Relaxed surfaces of Al (P4132)

Miller indices refer to the conventional cell with roughly a = 6.9 Å. A slab's termination, or an adsorbate's site, needn't be the most stable one. Unless it was free, the lattice is the bulk crystal's, which may come from another functional.

A (210) slab (Al80), relaxed in r2SCAN:
80
Lattice="6.9031 0 0 0 15.4358 0 0 0 26.3527" pbc="T T F"
Al 4.807 10.18 7.163
Al 4.946 4.051 7.342
Al 0.375 8.955 7.466
Al 2.143 10.976 7.545
Al 4.253 12.865 7.641
Al 5.559 6.641 8.103
Al 2.989 5.643 8.245
Al 3.099 8.393 8.423
Al 5.843 1.834 8.525
Al 0.44 4.558 8.523
Al 6.379 14.453 8.494
Al 2.79 2.826 8.726
Al 6.566 11.673 8.743
Al 3.81 0.026 8.76
Al 1.994 13.279 9.174
Al 1.295 0.607 9.533
Al 5.595 9.001 9.534
Al 0.945 7.104 9.604
Al 3.803 10.972 9.65
Al 4.83 4.115 10.104
Al 1.345 9.844 10.11
Al 4.789 13.32 10.36
Al 0.419 2.857 10.623
Al 4.277 6.788 10.645
Al 2.155 4.875 10.701
Al 5.532 0.566 10.991
Al 6.071 11.093 11.445
Al 0.357 13.87 11.394
Al 2.979 14.966 11.392
Al 3.087 2.273 11.485
Al 6.557 8.199 11.814
Al 3.833 9.302 11.813
Al 2.548 12.137 11.775
Al 6.559 5.438 11.853
Al 2.111 7.077 12.406
Al 5.576 2.815 12.597
Al 0.852 0.93 12.672
Al 3.834 4.775 12.718
Al 1.373 9.882 12.874
Al 4.802 13.332 13.09
Al 1.351 3.647 13.262
Al 4.824 7.097 13.479
Al 0.383 12.204 13.635
Al 4.304 0.614 13.68
Al 2.125 14.164 13.756
Al 5.562 9.902 13.947
Al 0.381 7.677 14.539
Al 3.106 8.78 14.539
Al 3.107 11.542 14.5
Al 6 4.842 14.578
Al 2.62 5.886 14.907
Al 6.539 14.706 14.867
Al 6.431 2.013 14.96
Al 3.809 3.109 14.959
Al 2.081 0.977 15.361
Al 0.826 10.191 15.708
Al 5.606 12.104 15.651
Al 3.871 14.122 15.729
Al 1.338 3.659 15.992
Al 4.796 7.135 16.242
Al 1.378 12.864 16.248
Al 0.351 6.008 16.702
Al 4.396 9.875 16.749
Al 4.746 0.937 16.819
Al 2.144 7.978 16.819
Al 5.446 3.7 17.179
Al 0.358 1.517 17.593
Al 3.114 5.306 17.61
Al 6.241 14.154 17.627
Al 3.892 12.421 17.83
Al 2.391 15.145 17.827
Al 2.927 2.527 17.859
Al 6.551 8.587 17.93
Al 6.44 11.336 18.108
Al 2.107 10.338 18.25
Al 0.801 4.114 18.712
Al 5.595 6.003 18.807
Al 3.826 8.024 18.887
Al 1.495 12.928 19.011
Al 1.356 6.799 19.19

A (221) slab (Al100), relaxed in r2SCAN with the first 30 atoms held:
100
Lattice="9.7624 0 0 4.8812 14.6437 0 0 0 25.2615" pbc="T T F"
Al 2.102 1.47 10.571
Al 7.848 13.479 10.575
Al 4.881 0.638 10.654
Al 8.88 7.886 10.827
Al 5.22 4.95 11.084
Al 9.236 1.164 11.398
Al 10.439 12.61 11.562
Al 4.355 9.412 11.726
Al 10.101 5.626 12.04
Al 3.999 2.69 12.297
Al 9.762 9.938 12.47
Al 7.848 11.74 12.549
Al 8.204 3.592 12.616
Al 7.322 6.221 12.628
Al 6.984 9.106 12.553
Al 6.102 14.056 12.65
Al 6.645 1.22 12.713
Al 1.22 3.029 12.775
Al 12.203 10.863 12.797
Al 13.085 13.492 12.809
Al 2.967 5.344 12.876
Al 11.865 7.978 12.872
Al 4.881 7.146 12.955
Al 8.88 14.394 13.128
Al 5.22 11.458 13.385
Al 9.236 7.673 13.699
Al 5.558 4.474 13.863
Al 9.236 1.276 14.027
Al 10.101 12.135 14.342
Al 3.999 9.199 14.598
Al 9.293 10.983 7.185
Al 5.642 14.42 7.324
Al 8.743 4.175 7.831
Al 4.861 11.692 7.838
Al 12.742 13.541 7.786
Al 5.107 7.116 7.876
Al 12.225 7.792 7.953
Al 11.841 10.744 8.025
Al 6.097 0.998 8.149
Al 1.612 2.781 8.086
Al 3.226 5.143 8.087
Al 7.802 6.842 8.114
Al 7.372 12.479 8.104
Al 3.313 0.453 8.272
Al 6.069 4.619 8.266
Al 9.753 8.663 8.284
Al 7.018 9.558 8.297
Al 8.835 1.439 8.553
Al 10.15 13.035 8.789
Al 4.324 9.386 9.02
Al 4.301 2.845 9.185
Al 10.411 6.045 9.193
Al 5.155 13.684 9.9
Al 8.92 10.767 9.998
Al 9.765 3.433 10.229
Al 6.92 2.632 10.283
Al 7.846 5.257 10.261
Al 13.048 11.717 10.323
Al 12.209 14.333 10.318
Al 6.136 7.589 10.397
Al 11.52 9.287 10.401
Al 6.133 11.135 10.448
Al 2.456 4.318 10.516
Al 3.355 6.973 10.452
Al 2.082 0.96 14.809
Al 4.857 1.777 14.76
Al 2.925 3.623 14.881
Al 7.344 12.765 14.908
Al 10.979 5.879 14.975
Al 6.66 7.768 15.006
Al 11.001 9.502 15.044
Al 8.224 10.112 14.956
Al 7.315 2.74 15.079
Al 8.219 5.322 15.11
Al 12.741 11.819 15.151
Al 4.88 13.647 15.167
Al 11.845 14.465 15.179
Al 3.981 6.291 15.416
Al 10.088 3.295 15.778
Al 9.222 14.216 16.221
Al 5.531 11.07 16.284
Al 9.205 7.678 16.384
Al 5.245 4.044 16.604
Al 8.919 1.05 16.9
Al 3.245 1.951 17.112
Al 11.884 7.527 17.117
Al 4.877 8.399 17.112
Al 10.945 12.383 17.128
Al 6.112 1.466 17.26
Al 12.702 10.224 17.294
Al 8.162 11.881 17.305
Al 6.537 14.168 17.273
Al 2.435 4.533 17.378
Al 6.937 6.342 17.382
Al 7.354 9.272 17.454
Al 7.829 3.602 17.564
Al 9.724 5.428 17.631
Al 10.026 9.881 17.622
Al 13.588 12.973 17.564
Al 4.37 6.085 18.209

A (110) slab (Al60), relaxed in r2SCAN with the first 23 atoms held:
60
Lattice="6.9031 0 0 0 9.7624 0 0 0 28.0199" pbc="T T F"
Al 0.863 3.661 11.298
Al 6.04 7.998 11.841
Al 2.589 9.086 11.841
Al 4.314 3.661 12.385
Al 4.793 0.882 12.723
Al 3.836 6.44 12.723
Al 2.098 1.914 13.062
Al 6.531 5.407 13.062
Al 0.372 0 13.588
Al 1.354 7.322 13.588
Al 6.519 2.779 13.944
Al 2.11 4.543 13.944
Al 5.562 7.66 14.62
Al 3.067 9.424 14.62
Al 3.824 2.441 14.976
Al 4.805 4.881 14.976
Al 5.549 0.526 15.502
Al 3.079 6.796 15.502
Al 1.341 1.559 15.84
Al 0.384 5.763 15.84
Al 0.863 8.542 16.179
Al 6.04 3.117 16.722
Al 2.589 4.205 16.722
Al 5.706 3.229 7.287
Al 2.923 4.093 7.287
Al 4.314 8.542 7.652
Al 6.384 0.542 7.988
Al 3.768 1.504 7.966
Al 4.861 5.818 7.966
Al 2.245 6.779 7.988
Al 1.245 2.39 8.579
Al 0.481 4.932 8.579
Al 6.628 7.718 9.028
Al 2.001 9.366 9.028
Al 5.515 2.726 9.954
Al 3.114 4.596 9.954
Al 4.804 0.001 10.117
Al 3.825 7.321 10.117
Al 2.976 1.89 10.599
Al 5.653 5.432 10.599
Al 0.364 0.843 10.95
Al 1.361 6.478 10.95
Al 4.314 8.542 17.28
Al 3.829 1.532 17.611
Al 4.8 5.79 17.611
Al 6.481 0.508 17.959
Al 2.147 6.813 17.959
Al 1.361 2.43 18.409
Al 0.365 4.892 18.409
Al 6.512 7.654 18.835
Al 2.116 9.431 18.835
Al 5.499 2.842 19.462
Al 3.13 4.48 19.462
Al 4.805 0.021 20.017
Al 3.824 7.301 20.017
Al 2.998 1.902 20.466
Al 5.631 5.42 20.466
Al 0.39 0.953 20.581
Al 1.335 6.369 20.581
Al 0.863 3.661 20.871

A (211) slab (Al80), relaxed in r2SCAN:
80
Lattice="9.7624 0 0 0 11.9565 0 0 0 24.9555" pbc="T T F"
Al 8.152 10.504 7.014
Al 8.917 1.224 7.127
Al 1.042 11.109 7.239
Al 5.496 9.638 7.396
Al 7.585 7.945 7.734
Al 9.755 3.679 7.774
Al 3.638 11.532 7.813
Al 2.462 8.797 7.981
Al 6.415 0.243 8.131
Al 2.566 4.322 8.15
Al 0.75 6.638 8.229
Al 7.823 5.435 8.307
Al 1.638 1.523 8.583
Al 4.309 2.093 8.704
Al 7.114 2.768 8.681
Al 9.676 9.18 8.894
Al 5.174 4.664 9.024
Al 9.153 11.766 9.386
Al 3.248 6.518 9.699
Al 6.993 9.877 9.669
Al 4.257 9.165 9.886
Al 1.929 10.894 9.939
Al 6.054 7.083 9.966
Al 9.352 2.417 10.247
Al 0.603 4.911 10.275
Al 4.784 11.728 10.31
Al 8.771 7.134 10.471
Al 3.016 3.779 10.738
Al 7.452 4.582 10.852
Al 7.247 0.467 11.047
Al 1.65 8.347 10.954
Al 5.553 2.604 11.109
Al 2.769 1.219 11.273
Al 8.907 9.867 11.575
Al 4.959 5.227 11.847
Al 0.22 0.402 12.006
Al 4.303 7.766 12.179
Al 6.042 9.933 12.271
Al 3.201 10.398 12.257
Al 2.17 5.898 12.36
Al 7.051 7.055 12.595
Al 8.082 2.555 12.698
Al 1.161 3.02 12.685
Al 9.184 5.187 12.777
Al 5.102 0.594 12.95
Al 0.078 7.726 13.109
Al 4.026 3.086 13.38
Al 7.65 11.734 13.682
Al 0.672 10.349 13.846
Al 2.365 0.53 13.908
Al 6.531 4.606 14.001
Al 2.57 8.371 14.103
Al 7.897 9.174 14.218
Al 3.89 5.819 14.485
Al 9.666 1.225 14.645
Al 5.484 8.042 14.681
Al 4.471 10.536 14.709
Al 6.81 2.059 15.016
Al 1.173 5.87 14.99
Al 9.138 3.787 15.069
Al 2.111 3.076 15.287
Al 8.129 6.435 15.256
Al 4.272 1.186 15.57
Al 0.293 8.289 15.931
Al 4.795 3.773 16.062
Al 2.233 10.185 16.275
Al 9.19 10.86 16.252
Al 6.519 11.43 16.373
Al 2.942 7.518 16.648
Al 5.631 6.315 16.726
Al 1.534 0.753 16.824
Al 7.447 8.631 16.805
Al 7.343 4.156 16.975
Al 8.519 1.421 17.143
Al 2.704 5.008 17.221
Al 4.874 9.274 17.181
Al 0.615 3.315 17.56
Al 5.923 1.844 17.716
Al 4.036 11.729 17.829
Al 3.271 2.449 17.942

A (310) slab (Al100), relaxed in r2SCAN:
100
Lattice="6.9031 0 0 0 21.8295 0 0 0 24.6845" pbc="T T F"
Al 4.891 18.849 7.069
Al 6.378 11.033 7.426
Al 6.298 13.733 7.476
Al 5.543 8.246 7.572
Al 4.847 3.033 7.699
Al 0.442 1.907 7.917
Al 2.004 6.74 7.941
Al 3.699 10.104 7.869
Al 5.855 16.505 7.928
Al 1.981 12.37 8.013
Al 3.759 14.768 8.016
Al 2.219 3.955 8.135
Al 2.944 20.292 8.199
Al 5.513 21.317 8.151
Al 2.675 17.461 8.296
Al 0.384 19.196 8.329
Al 4.5 5.729 8.427
Al 1.196 9.256 8.412
Al 3.106 1.157 8.729
Al 1.218 15.078 8.773
Al 4.64 12.319 9.007
Al 6.628 4.266 9.466
Al 6.626 7.033 9.667
Al 0.926 21.545 9.728
Al 4.786 18.482 9.813
Al 5.618 1.554 9.923
Al 3.769 8.057 9.899
Al 5.785 9.932 9.928
Al 0.275 12.6 10.154
Al 5.483 14.822 10.193
Al 0.399 17.174 10.155
Al 3.847 3.508 10.256
Al 2.117 5.699 10.4
Al 2.63 10.848 10.377
Al 2.908 13.748 10.428
Al 2.125 19.175 10.536
Al 1.383 2.331 10.652
Al 4.27 21.052 10.717
Al 3.047 16.46 10.91
Al 1.334 8.52 11.105
Al 4.877 5.738 11.269
Al 6.531 19.537 11.689
Al 4.776 12.002 11.792
Al 0.79 14.919 11.839
Al 6.55 0.444 12.103
Al 6.105 3.383 12.059
Al 5.527 16.852 12.061
Al 3.841 1.526 12.192
Al 5.565 8.341 12.17
Al 0.324 10.714 12.152
Al 0.389 6.115 12.493
Al 3.775 18.755 12.533
Al 2.113 21.128 12.515
Al 2.653 4.257 12.626
Al 3.099 7.196 12.582
Al 2.075 12.618 12.624
Al 4.242 14.551 12.845
Al 1.324 17.468 12.892
Al 3.08 9.933 12.996
Al 1.425 1.902 13.415
Al 4.786 20.95 13.579
Al 6.498 13.01 13.775
Al 4.835 5.31 14.032
Al 0.819 8.418 13.967
Al 5.576 10.295 14.149
Al 5.569 1.941 14.285
Al 6.36 15.722 14.256
Al 6.082 18.621 14.308
Al 0.396 4.132 14.428
Al 3.851 12.296 14.529
Al 2.031 14.647 14.491
Al 3.727 16.87 14.531
Al 2.166 6.086 14.762
Al 2.334 19.537 14.757
Al 0.317 21.413 14.785
Al 1.334 10.988 14.871
Al 3.174 0.607 15.018
Al 4.377 7.924 14.956
Al 3.176 3.375 15.218
Al 1.188 17.15 15.678
Al 4.67 14.392 15.912
Al 6.558 6.484 15.956
Al 1.048 1.911 16.258
Al 4.647 20.214 16.272
Al 3.835 10.273 16.355
Al 6.127 12.009 16.388
Al 5.67 3.685 16.55
Al 2.062 8.152 16.533
Al 6.396 9.177 16.486
Al 5.455 0.901 16.743
Al 0.308 14.702 16.668
Al 5.433 17.1 16.671
Al 3.894 5.733 16.767
Al 2.403 12.965 16.757
Al 0.248 19.366 16.815
Al 1.396 4.607 16.986
Al 2.091 21.224 17.113
Al 2.847 15.736 17.209
Al 2.927 18.437 17.258
Al 1.439 10.621 17.615

A (221) slab (Al100), relaxed in r2SCAN with the first 36 atoms held:
100
Lattice="9.7624 0 0 4.8812 14.6437 0 0 0 25.1103" pbc="T T F"
Al 0.338 0.068 10.605
Al 9.236 10.927 10.92
Al 5.558 7.729 11.084
Al 9.236 4.53 11.247
Al 5.22 0.745 11.562
Al 13.762 12.453 11.818
Al 4.881 5.057 11.991
Al 2.441 1.34 12.15
Al 2.102 4.225 12.075
Al 2.967 6.859 12.071
Al 8.204 13.355 12.137
Al 10.983 9.174 12.171
Al 6.645 10.983 12.234
Al 7.322 5.982 12.319
Al 8.204 8.611 12.331
Al 10.983 12.791 12.297
Al 7.848 0.463 12.398
Al 6.984 3.097 12.394
Al 9.762 2.265 12.477
Al 3.999 9.513 12.65
Al 10.101 6.577 12.906
Al 4.355 2.791 13.221
Al 5.558 14.237 13.385
Al 9.236 11.039 13.548
Al 5.22 7.253 13.863
Al 8.88 4.317 14.119
Al 4.881 11.565 14.292
Al 3.323 5.22 14.438
Al 11.865 10.733 14.376
Al 12.729 13.367 14.372
Al 6.102 1.039 14.473
Al 1.764 2.847 14.535
Al 12.203 7.848 14.451
Al 3.323 0.475 14.632
Al 6.102 4.656 14.598
Al 7.322 12.49 14.62
Al 9.981 2.346 7.339
Al 9.807 6.779 7.335
Al 7.838 8.538 7.394
Al 8.698 13.892 7.38
Al 7.299 2.987 7.461
Al 8.122 0.351 7.619
Al 2.937 2.014 7.627
Al 2.581 7.52 7.636
Al 6.821 5.9 7.702
Al 6.114 10.73 7.675
Al 11.413 12.673 7.657
Al 4.821 3.922 7.783
Al 13 10.213 7.815
Al 6.051 14.499 7.833
Al 2.093 4.681 7.902
Al 8.902 11.16 8.041
Al 5.231 8.166 8.305
Al 5.519 1.181 8.645
Al 9.157 4.559 8.56
Al 4.336 12.633 8.692
Al 10.169 8.942 9.096
Al 4.053 5.927 9.467
Al 2.982 0.397 9.788
Al 6.956 12.385 9.763
Al 9.76 13.204 9.766
Al 1.251 2.7 9.899
Al 8.282 6.912 9.884
Al 7.325 9.461 9.857
Al 8.251 2.101 9.958
Al 6.642 4.413 9.97
Al 10.993 6.34 10.006
Al 12.224 14.1 10.024
Al 2.947 8.589 10.086
Al 11.856 11.254 10.127
Al 4.864 10.426 10.166
Al 4.036 3.021 10.312
Al 6.953 9.578 14.646
Al 7.819 6.944 14.731
Al 9.758 8.759 14.727
Al 8.922 1.397 14.95
Al 10.039 13.136 15.043
Al 4.324 9.315 15.489
Al 10.413 6.152 15.774
Al 4.342 2.84 15.937
Al 5.274 13.759 16.177
Al 8.837 10.749 16.4
Al 7.038 2.629 16.612
Al 9.752 3.539 16.654
Al 13.103 11.697 16.722
Al 12.272 14.341 16.85
Al 2.104 1.441 16.928
Al 7.794 5.375 16.886
Al 3.235 7.121 16.93
Al 6.081 7.758 16.872
Al 11.39 9.46 16.902
Al 6.096 11.099 16.862
Al 2.466 4.433 16.965
Al 4.871 0.506 17.091
Al 5.102 5.172 17.051
Al 7.862 13.284 17.147
Al 8.813 8.018 17.158
Al 10.53 12.414 17.608
Al 9.312 1.205 17.752
Al 4.211 9.452 18.145

A (211) slab (Al80), relaxed in r2SCAN with the first 32 atoms held:
80
Lattice="9.7624 0 0 0 11.9565 0 0 0 24.9873" pbc="T T F"
Al 1.22 1.938 10.364
Al 9.236 11.742 10.374
Al 6.984 9.909 10.483
Al 8.204 2.491 10.559
Al 3.323 6.476 10.797
Al 2.102 11.014 10.873
Al 6.102 7.029 10.992
Al 4.355 9.182 10.982
Al 0.338 4.484 11.264
Al 4.881 11.742 11.286
Al 8.88 7.029 11.578
Al 2.967 3.771 11.783
Al 7.322 0.352 12.087
Al 5.558 2.491 12.087
Al 7.322 4.63 12.087
Al 1.764 8.469 12.087
Al 2.967 1.211 12.391
Al 8.88 9.909 12.596
Al 0.338 0.498 12.91
Al 4.881 5.197 12.889
Al 4.355 7.756 13.192
Al 6.102 9.909 13.182
Al 2.102 5.924 13.301
Al 3.323 10.462 13.378
Al 8.204 2.491 13.615
Al 6.984 7.029 13.692
Al 1.22 3.043 13.81
Al 9.236 5.197 13.8
Al 5.22 0.498 14.082
Al 0 7.756 14.104
Al 3.999 3.043 14.396
Al 7.848 11.742 14.601
Al 8.821 6.016 7.127
Al 4.867 1.201 7.325
Al 0.299 8.486 7.417
Al 4.346 3.809 7.468
Al 6.155 5.892 7.693
Al 2.158 1.822 7.784
Al 9.133 1.149 8.009
Al 3.507 6.351 8.013
Al 6.902 2.991 8.141
Al 8.273 10.477 8.088
Al 9.736 3.721 8.201
Al 1.279 11.097 8.24
Al 5.232 8.44 8.538
Al 4.066 11.013 8.74
Al 7.824 7.815 8.912
Al 2.518 8.68 9.008
Al 2.374 4.264 9.228
Al 6.653 0.479 9.28
Al 0.759 6.493 9.354
Al 7.931 5.167 9.608
Al 4.051 1.992 9.82
Al 5.2 4.553 10.067
Al 0.057 9.175 10.104
Al 2.452 0.662 14.874
Al 6.593 4.477 14.915
Al 2.449 8.313 14.898
Al 0.717 10.474 14.877
Al 7.843 9.168 15.173
Al 3.957 5.902 15.374
Al 9.716 1.269 15.728
Al 5.231 8.442 15.708
Al 1.231 5.946 15.97
Al 6.927 1.94 16.131
Al 9.259 3.821 16.111
Al 8.204 6.473 16.172
Al 3.405 10.404 16.379
Al 2.117 2.947 16.559
Al 6.128 10.978 16.556
Al 4.316 1.07 16.757
Al 0.3 8.487 16.855
Al 4.821 3.683 16.964
Al 8.85 10.966 17.134
Al 1.678 0.182 17.444
Al 5.563 6.411 17.537
Al 2.969 7.824 17.462
Al 7.256 4.33 17.682
Al 7.264 8.629 17.719
Al 2.965 5.229 17.942

A (110) slab (Al60), relaxed in r2SCAN:
60
Lattice="6.9031 0 0 0 9.7624 0 0 0 28.5637" pbc="T T F"
Al 2.864 9.018 7.418
Al 4.289 3.698 7.672
Al 3.783 6.433 7.913
Al 4.812 0.947 8.02
Al 6.371 5.431 8.039
Al 2.188 1.95 8.079
Al 0.423 0.047 8.572
Al 1.219 7.267 8.615
Al 2.012 4.551 9.046
Al 6.593 2.879 9.057
Al 5.517 7.738 9.636
Al 3.819 2.485 10.149
Al 4.782 4.933 10.13
Al 3.096 9.539 10.07
Al 5.642 0.585 10.625
Al 3.001 6.838 10.582
Al 1.331 1.624 10.94
Al 0.313 5.805 10.955
Al 0.772 8.543 11.281
Al 6.06 3.151 11.829
Al 2.535 4.261 11.822
Al 4.399 8.505 12.363
Al 3.867 1.522 12.71
Al 4.787 5.755 12.734
Al 2.089 6.82 13.045
Al 6.566 0.535 13.078
Al 1.39 2.452 13.57
Al 0.367 4.898 13.578
Al 6.527 7.656 13.969
Al 2.139 9.415 13.965
Al 5.59 2.788 14.598
Al 3.075 4.547 14.594
Al 3.819 7.305 14.986
Al 4.841 9.751 14.993
Al 3.115 1.905 15.486
Al 5.54 5.383 15.519
Al 1.335 6.448 15.829
Al 0.416 0.919 15.853
Al 0.947 3.698 16.201
Al 5.986 7.942 16.742
Al 2.609 9.052 16.735
Al 4.224 3.66 17.283
Al 4.783 0.817 17.624
Al 3.765 6.398 17.609
Al 2.19 1.855 17.939
Al 6.452 5.365 17.981
Al 1.331 7.27 18.433
Al 0.367 9.718 18.415
Al 6.547 2.664 18.494
Al 2.065 4.465 18.927
Al 5.464 7.652 19.517
Al 3.142 9.324 19.507
Al 4.67 4.936 19.949
Al 3.874 2.394 19.992
Al 5.64 0.491 20.485
Al 1.36 1.494 20.543
Al 2.919 6.772 20.524
Al 0.331 5.77 20.651
Al 0.838 8.505 20.892
Al 6.316 3.185 21.146

A (211) slab (Al80), relaxed in r2SCAN with the first 33 atoms held:
80
Lattice="9.7624 0 0 0 11.9565 0 0 0 25.4965" pbc="T T F"
Al 0.338 0.498 10.601
Al 4.881 5.197 10.58
Al 4.355 7.756 10.883
Al 6.102 9.909 10.873
Al 2.102 5.924 10.992
Al 3.323 10.462 11.069
Al 8.204 2.491 11.306
Al 6.984 7.029 11.383
Al 1.22 3.043 11.501
Al 9.236 5.197 11.491
Al 5.22 0.498 11.773
Al 0 7.756 11.795
Al 3.999 3.043 12.087
Al 7.848 11.742 12.293
Al 2.441 0.644 12.596
Al 6.645 4.484 12.596
Al 2.441 8.323 12.596
Al 0.677 10.462 12.596
Al 7.848 9.182 12.9
Al 3.999 5.924 13.106
Al 0 1.211 13.398
Al 5.22 8.469 13.419
Al 9.236 3.771 13.702
Al 1.22 5.924 13.692
Al 6.984 1.938 13.81
Al 8.204 6.476 13.887
Al 3.323 10.462 14.124
Al 2.102 3.043 14.201
Al 4.355 1.211 14.309
Al 6.102 11.014 14.319
Al 4.881 3.771 14.613
Al 0.338 8.469 14.591
Al 8.88 11.014 14.905
Al 6.584 0.803 7.264
Al 4.023 1.995 7.602
Al 5.193 4.517 7.905
Al 9.705 9.18 7.851
Al 9.198 11.783 7.918
Al 1.272 1.879 8.175
Al 6.981 9.946 8.211
Al 8.353 2.422 8.467
Al 4.23 9.101 8.504
Al 3.385 6.496 8.581
Al 2.012 10.963 8.634
Al 6.182 7.157 8.753
Al 4.8 11.631 8.915
Al 0.335 4.451 9.032
Al 8.978 7.001 9.248
Al 2.922 3.832 9.351
Al 7.38 4.724 9.548
Al 7.29 0.304 9.827
Al 1.756 8.446 9.771
Al 5.643 2.529 9.852
Al 3.022 1.22 10.108
Al 8.888 9.937 10.322
Al 3.021 7.801 15.096
Al 1.725 0.495 15.42
Al 7.325 4.338 15.394
Al 5.582 6.501 15.4
Al 7.289 8.644 15.458
Al 2.957 5.191 15.662
Al 8.859 1.93 15.875
Al 0.334 4.487 16.193
Al 6.111 1.955 16.475
Al 4.896 9.173 16.472
Al 2.063 9.936 16.628
Al 4.365 11.762 16.616
Al 3.333 2.487 16.677
Al 8.241 6.475 16.852
Al 1.208 6.989 16.987
Al 7.021 11.057 16.977
Al 9.23 9.08 17.188
Al 5.171 4.515 17.361
Al 9.713 11.675 17.495
Al 3.867 6.945 17.621
Al 0.694 2.463 18.039
Al 7.86 3.934 17.964
Al 2.382 0.371 18.203
Al 2.372 4.655 18.216
Al 7.874 1.325 18.436

A (310) slab (Al100), relaxed in r2SCAN:
100
Lattice="6.9031 0 0 0 21.8295 0 0 0 24.9849" pbc="T T F"
Al 0.996 21.434 7.137
Al 6.17 10.968 7.497
Al 5.28 8.139 7.662
Al 6.27 13.683 7.696
Al 4.891 3.032 7.858
Al 2.503 7.121 7.919
Al 0.521 2.055 7.98
Al 3.556 10.051 8.054
Al 5.788 16.573 8.121
Al 2.277 4.087 8.244
Al 1.898 12.344 8.22
Al 3.748 14.742 8.192
Al 0.417 19.023 8.33
Al 3.019 20.172 8.293
Al 1.013 9.251 8.422
Al 5.524 21.108 8.436
Al 2.763 17.387 8.538
Al 4.592 5.628 8.588
Al 3.118 1.132 8.801
Al 1.191 15.082 8.951
Al 4.58 12.275 9.194
Al 6.673 7.017 9.649
Al 6.724 4.259 9.716
Al 4.863 18.6 9.864
Al 1.014 21.526 9.941
Al 5.674 1.517 10.013
Al 5.827 9.941 10.06
Al 3.857 8.087 10.156
Al 0.386 17.192 10.332
Al 3.877 3.479 10.399
Al 2.206 5.795 10.396
Al 0.236 12.62 10.395
Al 5.462 14.836 10.359
Al 2.546 10.826 10.525
Al 2.886 13.753 10.602
Al 2.125 19.175 10.672
Al 1.443 2.266 10.814
Al 4.228 21.103 10.896
Al 3.039 16.486 11.134
Al 1.331 8.47 11.165
Al 4.922 5.727 11.403
Al 6.543 19.59 11.868
Al 4.74 11.901 11.954
Al 0.791 14.956 11.993
Al 5.494 16.886 12.213
Al 6.558 0.459 12.26
Al 6.129 3.329 12.257
Al 5.6 8.311 12.301
Al 0.351 10.637 12.326
Al 3.919 1.564 12.433
Al 0.467 6.076 12.552
Al 2.678 4.311 12.728
Al 3.107 7.181 12.724
Al 3.802 18.833 12.659
Al 2.149 21.159 12.684
Al 2.042 12.583 12.772
Al 4.243 14.514 12.992
Al 1.288 17.569 13.031
Al 3.092 9.88 13.117
Al 1.471 1.913 13.582
Al 4.782 20.999 13.82
Al 6.49 12.984 13.851
Al 0.776 8.366 14.089
Al 4.894 5.374 14.17
Al 5.576 10.295 14.313
Al 6.338 15.717 14.383
Al 5.997 18.644 14.46
Al 5.657 1.846 14.589
Al 0.426 4.161 14.586
Al 2.01 14.634 14.626
Al 3.687 16.85 14.59
Al 3.838 12.278 14.653
Al 0.405 21.382 14.829
Al 2.376 19.528 14.925
Al 2.223 6.123 14.972
Al 4.465 7.944 15.044
Al 1.411 10.87 15.121
Al 3.222 0.624 15.336
Al 3.272 3.382 15.269
Al 1.129 17.195 15.791
Al 4.643 14.388 16.034
Al 6.57 6.508 16.184
Al 1.14 2.012 16.396
Al 6.214 12.083 16.447
Al 2.073 8.361 16.549
Al 4.465 20.219 16.563
Al 5.728 3.553 16.741
Al 6.471 9.297 16.692
Al 3.868 10.447 16.655
Al 0.297 14.728 16.793
Al 5.35 17.126 16.765
Al 2.337 12.896 16.864
Al 0.104 19.419 16.931
Al 3.972 5.585 17.004
Al 5.955 0.519 17.066
Al 1.439 4.608 17.127
Al 2.818 15.787 17.289
Al 1.828 21.33 17.323
Al 2.718 18.502 17.488
Al 4.447 8.035 17.848
